Relaxed structures from a DFT study of an In dangling bond (backed by two P and one O) near the interface of Al2O3 on In-terminated InP(001)

They can include metastable forms and reference structures, such as a clean host or a free molecule. Learned potentials proposed many of the starting structures, and made any amorphous part.

A reaction's end (Al58H3In56O98P48, net moment 1 μB), relaxed in r2SCAN under constraints:
263
Lattice="11.8136 0 0 0 11.8136 0 0.3338 0.4991 31.6408" pbc="T T T"
In 6.446 5.708 0.003
In 0.522 0.148 0.061
In 9.011 3.073 0.146
O 7.831 10.945 0.112
In 2.736 3.379 0.216
In 11.501 6.319 0.167
In 5.962 0.141 0.338
H 5.243 1.778 0.275
In 8.873 9.278 0.861
In 2.964 9.097 1.004
P 4.544 4.745 1.572
P 10.307 4.662 1.709
P 1.584 1.725 1.801
P 7.56 1.815 1.819
P 1.385 7.406 1.833
P 7.324 7.493 1.753
P 10.653 10.766 1.831
P 4.602 10.624 2.033
In 0.042 3.202 3.178
In 5.931 3.283 3.169
In 3.089 6.08 3.227
In 9.046 0.261 3.265
In 8.862 6.114 3.251
In 0.064 9.105 3.291
In 3.019 0.317 3.358
In 5.996 8.981 3.371
P 4.559 1.779 4.742
P 1.566 4.628 4.69
P 10.383 7.592 4.714
P 7.521 10.562 4.702
P 10.417 1.793 4.771
P 7.408 4.664 4.757
P 4.441 7.587 4.798
P 1.566 10.569 4.772
In 6.021 0.234 6.176
In 0.068 0.25 6.207
In 3.027 3.192 6.217
In 8.907 3.219 6.237
In 0.093 6.133 6.166
In 5.962 6.136 6.249
In 8.951 9.087 6.216
In 3.016 9.113 6.265
P 1.553 1.715 7.692
P 7.458 1.708 7.702
P 4.484 4.661 7.713
P 10.419 4.687 7.682
P 1.53 7.614 7.694
P 7.45 7.634 7.694
P 4.527 10.597 7.687
P 10.411 10.579 7.687
In 3.03 0.242 9.168
In 8.939 0.234 9.173
In 5.975 3.19 9.172
In 11.88 3.193 9.161
In 3.013 6.145 9.169
In 8.943 6.164 9.158
In 5.976 9.108 9.175
In 11.87 9.096 9.167
P 10.417 1.709 10.649
P 1.519 4.692 10.643
P 7.461 4.687 10.628
P 4.507 7.604 10.641
P 1.524 10.586 10.634
P 4.492 1.727 10.65
P 10.411 7.62 10.661
P 7.458 10.574 10.65
In 6.001 0.27 12.111
In 2.999 3.217 12.096
In 8.948 3.22 12.095
In 6 6.15 12.14
In 2.979 9.064 12.065
In 8.92 9.085 12.125
In 11.872 0.229 12.159
In 11.872 6.144 12.163
P 4.477 10.546 13.472
P 1.509 1.787 13.59
P 7.474 1.776 13.571
P 10.406 4.65 13.641
P 4.493 4.663 13.583
P 1.527 7.646 13.63
P 7.504 7.59 13.646
P 10.359 10.559 13.623
In 3.042 0.25 14.902
In 5.997 9.173 14.969
In 8.923 0.304 15.072
In 5.949 3.183 15.074
In 3.011 6.124 15.051
In 11.773 9.034 15.126
In 11.846 3.193 15.183
In 8.957 6.081 15.178
P 4.638 1.476 16.447
P 4.614 7.592 16.443
P 1.42 10.746 16.366
P 7.285 10.772 16.466
P 7.431 4.578 16.643
P 1.567 4.706 16.591
P 10.408 1.65 16.668
P 10.494 7.454 16.746
In 2.972 9.123 17.453
In 8.818 9.125 17.549
In 3.034 2.931 17.651
In 6.321 6.435 17.966
In 0.327 0.417 18.187
In 8.837 2.988 18.176
O 1.479 7.96 18.353
In 6.028 0.348 18.456
In 0.476 6.165 18.463
O 7.29 8.114 18.603
O 1.49 2.028 18.777
O 7.758 1.403 19.142
O 4.416 3.315 19.15
H 9.596 4.069 19.294
O 2.64 10.158 19.305
O 8.588 10.251 19.361
O 4.284 0.679 19.748
O 3.323 5.982 19.665
Al 1.277 9.004 19.741
O 5.596 10.244 19.8
O 0.658 4.592 19.907
Al 7.107 9.3 19.92
Al 4.552 4.822 19.993
O 6.028 5.825 19.965
O 11.377 9.34 19.979
O 11.509 11.785 20.11
Al 1.076 2.913 20.233
Al 10.063 10.664 20.327
Al 3.94 10.844 20.319
O 11.688 6.944 20.623
Al 4.335 2.228 20.736
Al 7.916 1.416 20.954
O 11.36 2.468 20.995
O 6.204 2.173 21.118
Al 3.029 6.799 21.142
O 2.22 8.324 21.092
O 2.55 2.924 21.22
O 9.482 0.453 21.336
Al 0.387 5.49 21.395
O 7.107 8.237 21.384
Al 6.147 6.715 21.538
Al 10.917 8.336 21.492
O 4.701 4.012 21.581
O 9.522 9.551 21.61
O 8.479 3.059 21.693
Al 11.322 0.803 21.806
O 3.139 10.637 21.984
Al 10.205 3.255 22.126
Al 6.64 3.672 22.121
O 2.053 5.639 22.132
O 4.483 6.898 22.135
O 7.249 11.944 22.126
O 4.221 1.165 22.331
O 10.863 4.885 22.398
O 1.192 0.897 22.541
Al 3.01 4.064 22.585
O 6.859 5.437 22.552
O 9.809 7.384 22.624
Al 2.111 9.247 22.622
Al 8.419 8.569 22.68
O 0.291 9.056 22.669
Al 5.897 1.062 22.799
Al 8.894 11.514 23.009
Al 2.805 12.124 22.987
O 10.789 11.464 23.219
O 10.915 2.286 23.434
O 6.428 2.671 23.568
Al 10.176 6.018 23.645
O 1.55 3.714 23.755
O 2.831 8.092 23.784
O 4.089 4.729 23.873
O 8.486 9.982 23.864
Al 0.978 2.027 23.952
Al 3.763 6.549 23.976
O 7.558 7.702 24.019
Al 11.717 10.216 23.978
O 8.742 1.113 24.151
O 1.734 10.324 24.235
Al 7.146 6.02 24.253
O 8.86 5.193 24.446
O 2.73 1.218 24.533
O 6.069 0.424 24.566
O 11.652 6.355 24.591
Al 7.24 1.735 24.804
O 5.266 6.842 24.849
Al 1.113 5.095 24.859
Al 10.216 1.63 25.089
Al 2.349 8.964 25.252
Al 8.12 8.951 25.294
O 12.003 1.415 25.404
Al 4.979 4.511 25.379
O 6.713 4.751 25.417
O 2.549 5.946 25.38
O 10.939 9.556 25.411
O 6.311 9.555 25.577
O 9.386 7.587 25.762
Al 8.445 4.129 25.896
Al 11.307 7.757 25.874
Al 3.635 1.371 26.048
O 10.14 3.312 25.969
Al 6.025 11.23 26.032
O 4.569 2.926 26.121
Al 5.364 8.154 26.056
O 7.752 2.499 26.248
O 0.979 4.271 26.44
O 1.191 8.306 26.383
O 3.682 8.734 26.364
O 9.678 0.461 26.48
O 4.509 11.786 26.728
O 8.54 9.722 26.905
Al 10.217 10.516 26.884
Al 0.699 0.962 26.987
O 4.453 5.297 26.994
Al 2.567 5.074 27.128
Al 11.355 3.582 27.234
O 11.044 6.531 27.201
Al 9.277 6.642 27.246
O 6.531 7.425 27.231
O 12.019 11.16 27.234
O 2.34 1.419 27.293
O 8.603 5.041 27.444
O 6.883 12.083 27.366
Al 8.372 1.277 27.58
Al 2.554 8.067 27.747
Al 4.767 3.622 27.884
O 11.497 1.986 28.04
O 1.881 6.407 28.106
O 3.017 3.769 28.336
Al 5.521 6.302 28.251
Al 7.627 8.858 28.263
O 10.768 9.427 28.425
O 4.117 7.513 28.532
Al 5.331 12.14 28.498
O 4.839 2.052 28.621
O 6.121 4.602 28.633
Al 12.04 6.127 28.56
O 6.045 9.646 28.594
O 8.806 7.481 28.671
O 8.534 2.66 28.759
O 11.627 4.423 28.814
Al 0.376 10.358 28.771
Al 3.019 1.906 28.921
Al 7.849 4.238 28.908
O 1.961 9.503 28.857
O 9.185 12.11 29.024
O 3.632 11.929 29.319
Al 10.628 1.217 29.414
Al 5.137 8.529 29.559
Al 9.985 8.402 29.688
O 11.431 7.108 29.81
O 8.437 9.549 29.801
O 6.09 7.069 29.922
O 11.775 11.711 29.895
Al 2.99 10.484 29.969
Al 8.006 11.224 29.996
O 6.395 11.96 29.951
O 1.722 2.161 30.147
Al 0.542 3.498 30.167
O 8.106 4.821 30.614
O 10.895 2.481 30.721
H 4.226 3.293 30.695
O 4.144 9.354 30.703
O 1.228 4.764 31.188
O 10.365 8.475 31.437
O 2.107 10.833 31.442

A reaction's end (Al58HIn56O98P48, net moment 1 μB), relaxed in r2SCAN:
261
Lattice="11.8136 0 0 0 11.8136 0 0.3338 0.4991 31.6408" pbc="T T T"
In 2.72 3.378 0.041
In 0.496 0.122 0.111
In 11.485 6.278 0.146
O 7.906 10.845 0.107
In 8.981 3.058 0.159
In 6.08 0.015 0.452
In 8.929 9.225 0.92
In 2.939 9.071 1
P 4.573 4.702 1.506
P 7.429 1.762 1.71
P 10.279 4.646 1.711
P 1.589 1.744 1.774
P 1.364 7.379 1.827
P 7.319 7.491 1.775
P 10.656 10.762 1.875
P 4.55 10.625 2.049
In 8.982 0.301 3.214
In 11.841 3.187 3.166
In 5.926 3.269 3.154
In 3.094 6.035 3.18
In 8.846 6.091 3.264
In 0.071 9.084 3.314
In 2.974 0.344 3.37
In 5.98 8.983 3.381
P 4.55 1.776 4.739
P 10.388 1.774 4.749
P 1.56 4.614 4.672
P 10.371 7.576 4.718
P 7.512 10.567 4.688
P 7.394 4.637 4.758
P 4.422 7.563 4.775
P 1.565 10.558 4.783
In 6.009 0.226 6.172
In 11.855 0.243 6.192
In 3.014 3.186 6.213
In 8.904 3.201 6.235
In 0.092 6.117 6.158
In 5.947 6.123 6.236
In 8.939 9.086 6.205
In 3.017 9.095 6.264
P 1.537 1.703 7.681
P 7.447 1.697 7.701
P 4.474 4.654 7.71
P 10.415 4.675 7.677
P 1.523 7.601 7.691
P 7.439 7.625 7.679
P 4.521 10.585 7.685
P 10.399 10.569 7.683
In 8.935 6.156 9.145
In 3.018 0.233 9.158
In 8.929 0.223 9.171
In 5.966 3.181 9.168
In 11.874 3.182 9.157
In 3.005 6.136 9.169
In 5.972 9.096 9.17
In 11.861 9.086 9.16
P 4.483 1.716 10.644
P 10.41 1.699 10.646
P 1.513 4.681 10.642
P 7.455 4.68 10.622
P 4.502 7.595 10.639
P 1.516 10.576 10.629
P 7.451 10.562 10.65
P 10.403 7.609 10.655
In 5.993 0.261 12.105
In 2.994 3.206 12.092
In 8.942 3.213 12.09
In 5.996 6.141 12.137
In 2.974 9.057 12.061
In 8.916 9.075 12.122
In 11.866 0.219 12.155
In 11.865 6.135 12.158
P 4.471 10.538 13.471
P 1.505 1.777 13.589
P 7.469 1.767 13.567
P 10.401 4.64 13.638
P 4.489 4.653 13.581
P 1.522 7.637 13.627
P 7.5 7.58 13.644
P 10.355 10.549 13.621
In 3.037 0.242 14.902
In 3.007 6.115 15.047
In 5.994 9.166 14.965
In 8.92 0.296 15.068
In 5.947 3.174 15.071
In 11.771 9.025 15.123
In 11.843 3.185 15.179
In 8.954 6.071 15.176
P 4.635 1.468 16.447
P 4.612 7.583 16.44
P 1.417 10.738 16.367
P 7.282 10.765 16.465
P 7.427 4.569 16.643
P 1.566 4.697 16.591
P 10.404 1.643 16.666
P 10.492 7.445 16.744
In 2.972 9.115 17.448
In 8.816 9.117 17.544
In 3.036 2.926 17.653
In 6.318 6.428 17.964
In 0.326 0.414 18.185
In 8.833 2.981 18.175
O 1.482 7.949 18.353
In 6.028 0.342 18.454
In 0.472 6.157 18.459
O 7.289 8.107 18.6
O 1.492 2.022 18.78
O 7.754 1.397 19.147
O 4.418 3.306 19.155
H 9.594 4.058 19.296
O 2.645 10.149 19.303
O 8.591 10.243 19.359
O 3.331 5.975 19.666
Al 1.282 8.995 19.739
O 4.287 0.672 19.754
O 5.599 10.237 19.801
O 0.664 4.588 19.909
Al 7.109 9.293 19.916
Al 4.558 4.813 19.995
O 6.034 5.817 19.967
O 11.384 9.336 19.98
O 11.51 11.781 20.109
Al 1.082 2.908 20.235
Al 10.066 10.657 20.324
Al 3.943 10.836 20.319
O 11.694 6.94 20.625
Al 4.337 2.219 20.742
Al 7.914 1.412 20.958
O 11.365 2.462 20.999
O 6.204 2.169 21.126
Al 3.035 6.792 21.142
O 2.226 8.317 21.091
O 2.554 2.918 21.226
O 9.481 0.449 21.335
Al 0.393 5.487 21.396
O 7.112 8.231 21.382
Al 6.152 6.71 21.537
Al 10.922 8.333 21.492
O 4.704 4.008 21.587
O 9.528 9.547 21.608
O 8.481 3.055 21.699
Al 11.327 0.797 21.801
O 3.143 10.632 21.983
Al 10.209 3.251 22.127
Al 6.643 3.669 22.125
O 2.06 5.634 22.135
O 4.488 6.892 22.137
O 7.25 11.944 22.14
O 4.224 1.158 22.343
O 10.867 4.881 22.397
O 1.196 0.893 22.547
Al 3.018 4.06 22.589
O 6.864 5.434 22.555
O 9.813 7.382 22.624
Al 2.118 9.241 22.618
Al 8.423 8.567 22.677
O 0.297 9.054 22.671
Al 5.897 1.057 22.814
Al 8.899 11.514 23.009
Al 2.806 12.112 22.997
O 10.794 11.465 23.216
O 10.92 2.288 23.439
O 6.431 2.669 23.576
Al 10.183 6.016 23.643
O 1.558 3.712 23.76
O 2.838 8.091 23.785
O 4.096 4.724 23.883
O 8.492 9.981 23.858
Al 0.98 2.028 23.951
Al 3.77 6.547 23.977
O 7.558 7.706 24.02
Al 11.726 10.22 23.974
O 8.751 1.111 24.154
O 1.745 10.33 24.229
Al 7.15 6.021 24.253
O 8.866 5.194 24.446
O 2.739 1.214 24.542
O 6.076 0.428 24.595
O 11.663 6.354 24.583
Al 7.251 1.736 24.806
Al 1.123 5.095 24.862
O 5.271 6.846 24.851
Al 10.222 1.631 25.091
Al 2.356 8.968 25.249
Al 8.123 8.958 25.288
O 12.009 1.419 25.408
Al 4.986 4.511 25.39
O 6.718 4.753 25.419
O 2.558 5.948 25.383
O 10.95 9.564 25.409
O 6.313 9.572 25.583
O 9.397 7.594 25.749
Al 8.45 4.129 25.895
Al 11.317 7.763 25.864
O 10.146 3.312 25.967
Al 5.367 8.166 26.047
Al 3.646 1.374 26.053
Al 6.034 11.242 26.074
O 4.581 2.928 26.152
O 7.758 2.498 26.252
O 0.994 4.27 26.444
O 1.199 8.312 26.38
O 3.688 8.745 26.363
O 9.684 0.468 26.49
O 4.523 11.813 26.766
O 8.543 9.73 26.893
Al 10.223 10.519 26.885
Al 0.707 0.967 26.989
O 4.463 5.306 27.001
Al 2.578 5.083 27.133
Al 11.361 3.584 27.228
O 11.056 6.532 27.183
Al 9.292 6.644 27.229
O 6.528 7.451 27.235
O 12.03 11.165 27.236
O 2.347 1.433 27.297
O 8.611 5.047 27.433
O 6.889 12.096 27.422
Al 8.383 1.29 27.594
Al 2.56 8.076 27.749
Al 4.782 3.634 27.907
O 11.514 1.993 28.05
O 1.888 6.414 28.106
Al 7.623 8.859 28.249
Al 5.527 6.32 28.258
O 3.034 3.786 28.359
O 10.771 9.44 28.423
O 4.122 7.53 28.538
O 6.134 4.622 28.643
Al 12.043 6.133 28.55
O 8.811 7.476 28.649
O 6.049 9.685 28.606
Al 5.347 12.165 28.556
O 4.845 2.085 28.702
O 8.541 2.676 28.76
O 11.608 4.432 28.8
Al 0.383 10.363 28.772
Al 3.018 1.911 28.917
Al 7.867 4.258 28.907
O 1.97 9.514 28.856
O 9.193 12.119 29.036
O 3.635 11.943 29.336
Al 10.64 1.215 29.421
Al 5.144 8.551 29.56
Al 9.98 8.4 29.674
O 11.437 7.127 29.787
O 8.437 9.538 29.761
O 6.106 7.097 29.918
O 11.802 11.725 29.898
Al 2.989 10.494 29.977
Al 8.024 11.207 29.997
O 6.418 12.012 30.034
O 1.756 2.223 30.166
Al 0.5 3.507 30.162
O 8.127 4.843 30.607
O 10.887 2.476 30.724
O 4.151 9.37 30.708
O 1.148 4.798 31.171
O 10.349 8.439 31.427
O 2.095 10.825 31.445
In 6.808 6.229 31.636

A reaction's end (Al58H3In56O98P48, net moment 1 μB), relaxed in HSE06:
263
Lattice="11.8136 0 0 0 11.8136 0 0.3338 0.4991 31.6408" pbc="T T T"
In 0.433 0.124 0.021
O 7.897 10.806 0.073
In 9.036 3.091 0.211
In 11.405 6.365 0.204
In 6.114 11.809 0.45
In 2.407 3.576 0.665
In 2.912 9.101 0.969
In 8.879 9.213 0.965
P 4.438 4.81 1.523
P 7.42 1.779 1.713
P 10.261 4.697 1.775
P 7.218 7.547 1.828
P 1.389 1.644 1.883
P 1.315 7.454 1.854
P 10.605 10.785 1.879
P 4.515 10.66 2.034
In 5.845 3.289 3.102
In 8.929 0.31 3.237
In 11.729 3.217 3.296
In 2.966 6.071 3.255
In 8.758 6.151 3.274
In 11.82 9.133 3.344
In 2.956 0.333 3.41
In 5.949 9.058 3.422
P 4.496 1.817 4.747
P 7.311 4.653 4.734
P 10.311 7.611 4.74
P 10.301 1.768 4.811
P 1.47 4.645 4.757
P 4.368 7.599 4.779
P 1.516 10.581 4.816
P 7.454 10.63 4.754
In 5.947 0.28 6.21
In 11.814 0.263 6.233
In 2.967 3.213 6.243
In 8.808 3.233 6.248
In 5.89 6.147 6.23
In 11.812 6.159 6.213
In 8.883 9.117 6.227
In 2.963 9.103 6.286
P 1.494 1.728 7.707
P 7.386 1.734 7.74
P 4.432 4.683 7.725
P 10.331 4.691 7.699
P 1.468 7.624 7.721
P 7.384 7.64 7.686
P 4.466 10.607 7.697
P 10.351 10.589 7.709
In 2.973 0.25 9.176
In 8.882 0.251 9.185
In 5.914 3.22 9.199
In 11.819 3.209 9.165
In 2.96 6.158 9.183
In 8.872 6.18 9.166
In 5.925 9.119 9.173
In 11.816 9.113 9.185
P 1.47 4.697 10.648
P 4.462 7.617 10.647
P 1.478 10.596 10.648
P 4.44 1.734 10.655
P 10.37 1.72 10.657
P 7.411 4.704 10.65
P 10.358 7.627 10.664
P 7.409 10.579 10.654
In 5.956 0.279 12.108
In 2.953 3.223 12.098
In 8.907 3.232 12.1
In 2.943 9.079 12.071
In 8.879 9.096 12.126
In 11.831 0.245 12.161
In 5.955 6.17 12.15
In 11.83 6.159 12.158
P 4.442 10.558 13.478
P 1.478 1.788 13.597
P 7.44 1.777 13.568
P 4.457 4.666 13.58
P 10.376 4.659 13.636
P 7.471 7.601 13.649
P 1.495 7.651 13.627
P 10.326 10.566 13.619
In 3.015 0.26 14.913
In 2.984 6.129 15.043
In 5.967 9.185 14.965
In 8.895 0.308 15.063
In 5.923 3.191 15.063
In 11.751 9.05 15.114
In 11.824 3.209 15.172
In 8.935 6.09 15.17
P 4.631 1.48 16.442
P 4.595 7.593 16.428
P 1.397 10.75 16.374
P 7.271 10.769 16.465
P 10.387 1.663 16.645
P 7.409 4.586 16.628
P 1.557 4.702 16.588
P 10.485 7.46 16.726
In 2.951 9.117 17.433
In 8.804 9.115 17.529
In 3.039 2.938 17.649
In 6.302 6.44 17.956
In 0.301 0.451 18.168
In 8.812 2.986 18.154
In 6.041 0.341 18.447
O 1.487 7.943 18.356
In 0.473 6.162 18.455
O 7.283 8.107 18.586
O 1.5 2.028 18.766
O 7.763 1.393 19.137
O 4.42 3.3 19.152
H 9.572 4.057 19.276
O 2.692 10.118 19.3
O 8.629 10.213 19.352
O 4.317 0.66 19.744
O 3.361 5.968 19.673
Al 1.319 8.984 19.747
O 5.638 10.241 19.809
O 0.685 4.585 19.897
Al 7.135 9.283 19.914
Al 4.576 4.8 19.999
O 6.047 5.808 19.951
O 11.432 9.336 20.007
O 11.514 11.782 20.081
Al 1.106 2.908 20.229
Al 10.097 10.638 20.324
Al 3.979 10.823 20.315
O 11.713 6.927 20.616
Al 4.36 2.209 20.735
Al 7.944 1.398 20.95
O 11.391 2.452 20.982
O 6.231 2.157 21.117
Al 3.065 6.779 21.148
O 2.256 8.302 21.097
O 2.576 2.912 21.222
O 9.507 0.429 21.332
Al 0.422 5.478 21.385
O 7.142 8.208 21.371
Al 6.179 6.691 21.523
Al 10.958 8.322 21.495
O 4.731 3.989 21.583
O 9.554 9.523 21.601
O 8.513 3.038 21.683
Al 11.348 0.79 21.798
O 3.172 10.62 21.977
Al 10.239 3.238 22.111
Al 6.673 3.647 22.115
O 2.084 5.621 22.131
O 4.521 6.88 22.137
O 7.281 11.935 22.131
O 4.255 1.141 22.327
O 10.904 4.864 22.388
O 1.226 0.876 22.534
O 6.895 5.412 22.532
Al 3.043 4.051 22.585
O 9.85 7.366 22.623
Al 2.147 9.23 22.62
Al 8.454 8.543 22.668
O 0.33 9.03 22.678
Al 5.929 1.047 22.797
Al 8.927 11.493 23
Al 2.837 12.103 22.982
O 10.823 11.439 23.206
O 10.956 2.255 23.408
O 6.471 2.647 23.561
Al 10.231 6.003 23.637
O 1.592 3.697 23.762
O 2.87 8.074 23.78
O 8.513 9.955 23.846
Al 1.019 2.01 23.939
O 4.123 4.72 23.87
Al 3.802 6.536 23.971
O 7.581 7.679 24.008
Al 11.756 10.199 23.972
O 8.786 1.093 24.143
Al 7.211 5.987 24.225
O 1.775 10.309 24.22
O 8.907 5.163 24.404
O 2.77 1.205 24.526
O 6.106 0.41 24.576
O 11.704 6.326 24.589
Al 7.283 1.713 24.791
Al 1.173 5.076 24.871
O 5.287 6.808 24.877
Al 10.268 1.608 25.064
Al 2.387 8.952 25.239
Al 8.15 8.929 25.277
O 12.047 1.396 25.389
Al 5.017 4.553 25.387
O 6.764 4.731 25.392
O 2.608 5.924 25.398
O 10.986 9.536 25.406
O 6.333 9.548 25.583
O 9.438 7.556 25.725
Al 8.506 4.097 25.846
O 10.2 3.293 25.925
Al 11.358 7.741 25.858
Al 3.664 1.388 26.044
Al 6.04 11.223 26.047
O 4.602 2.945 26.133
Al 5.387 8.142 26.064
O 7.8 2.472 26.238
O 1.237 8.289 26.366
O 3.714 8.751 26.353
O 9.726 0.426 26.451
O 1.032 4.269 26.452
O 4.543 11.822 26.745
O 8.577 9.692 26.877
Al 10.259 10.486 26.881
Al 0.722 0.967 26.987
O 4.517 5.3 27.027
Al 11.388 3.597 27.222
Al 2.614 5.083 27.157
O 11.099 6.54 27.201
Al 9.335 6.627 27.214
O 6.577 7.432 27.226
O 12.052 11.161 27.222
O 2.367 1.441 27.292
O 8.703 5.005 27.377
O 6.903 12.073 27.389
Al 8.433 1.204 27.526
Al 2.587 8.08 27.741
Al 4.834 3.621 27.877
O 11.547 2.012 28.031
O 1.917 6.42 28.124
Al 7.64 8.821 28.229
Al 5.601 6.286 28.259
O 3.093 3.787 28.368
O 10.795 9.442 28.434
O 4.162 7.523 28.501
Al 5.363 12.154 28.534
O 6.256 4.548 28.578
Al 12.074 6.147 28.58
O 8.843 7.448 28.633
O 6.076 9.654 28.619
O 4.874 2.077 28.688
O 8.824 2.593 28.666
Al 8.013 4.151 28.819
O 11.683 4.434 28.809
O 1.97 9.531 28.837
Al 0.378 10.407 28.781
Al 3.039 1.924 28.912
O 9.174 12.044 28.988
O 3.662 11.942 29.314
Al 10.505 1.343 29.352
Al 5.163 8.513 29.563
Al 9.981 8.4 29.668
O 8.437 9.495 29.74
O 11.453 7.128 29.827
O 11.736 11.801 29.846
O 6.113 7.04 29.903
Al 3.006 10.494 29.944
Al 8.009 11.158 29.964
O 6.428 12.016 30.02
O 1.837 2.242 30.217
Al 0.563 3.495 30.169
O 8.332 4.724 30.461
O 10.917 2.499 30.733
O 4.141 9.351 30.69
H 5.206 2.635 30.754
O 1.143 4.793 31.226
O 10.296 8.446 31.437
O 2.079 10.851 31.392
H 5.251 2.911 31.456
In 6.991 6.135 31.554
